Orthorhombic LaSbO4 from first principles

This crystal was modelled from ScSbO4 (Cmmm; itself a constructed crystal) by replacing Sc by La.

Method
We optimised the atoms and lattice with plane-wave r2SCAN in VASP, keeping the symmetry. We then ran the hybrid HSE06 (VASP) on the result. For comparison we relaxed it with PBEsol (VASP).

Computing times, on virtual CPUs of a shared Intel Xeon server
Method | k-points | One run
r2SCAN (VASP) | 6×6×9 | 2.2 min on 1 CPU
PBEsol (VASP) | 6×6×9 | 70 s on 1 CPU
mBJ (VASP) | 6×6×9 | 4.4 min on 1 CPU
LMBJ (VASP) | 6×6×9 | 4.4 min on 1 CPU
Hartree-Fock (VASP) | 3×3×5 | 4.4 min on 4 CPUs
HSE06 (VASP) | 3×3×5 | 4.8 min on 4 CPUs
One run is the wall time to compute the 6-atom cell from scratch, at fixed geometry with those k-points, plus any analysis of its bands, orbitals and charges, which differs between methods. Semilocal runs correct the energies, forces and stresses of HSE06 (VASP) for a coarse k-mesh, and a single run's time leaves them out.

Spin-orbit coupling is left out of the properties listed below, though the crystal holds Sb. The HSE06 k-mesh is coarse, which can put its gap about 0.05 eV off.

Properties
Band gap (eV): r2SCAN gives 1.61, HSE06 gives 2.63, PBEsol gives 0.94
Formation energy (eV/atom): r2SCAN gives −2.447, PBEsol gives −2.287
Volume per atom (Å³): r2SCAN gives 14.87, PBEsol gives 14.82
Bulk modulus (GPa): PBEsol gives 149
Harmonic-mean electron mass (m_e): r2SCAN gives 0.388, HSE06 gives 0.371, PBEsol gives 0.369

In r2SCAN the gap is indirect; the valence edge is mainly O p; the conduction edge is mainly Sb s, La d and O p. Hartree-Fock typically makes a semiconductor's gap 5.9 eV too wide. Hartree-Fock in the program VASP disagrees on the band gap, giving 11.01 eV. LMBJ in the program VASP disagrees on the harmonic-mean electron mass, giving 0.529 m_e.

Stability
At 0 K, PBEsol finds it unstable, with imaginary vibration in a supercell of 24 atoms (down to 71i cm⁻¹), though LDA in the program GPAW finds no imaginary vibration at the zone centre.

Structure
data_LaSbO4
_symmetry_space_group_name_H-M 'Cmmm'
_symmetry_Int_Tables_number 65
_cell_length_a 7.214
_cell_length_b 7.495
_cell_length_c 3.301
_cell_angle_alpha 90
_cell_angle_beta 90
_cell_angle_gamma 90
loop_
_atom_site_label
_atom_site_fract_x
_atom_site_fract_y
_atom_site_fract_z
O1 0.2321 0 0.5
O2 0 0.3286 0
La1 0 0 0
Sb1 0 0.5 0.5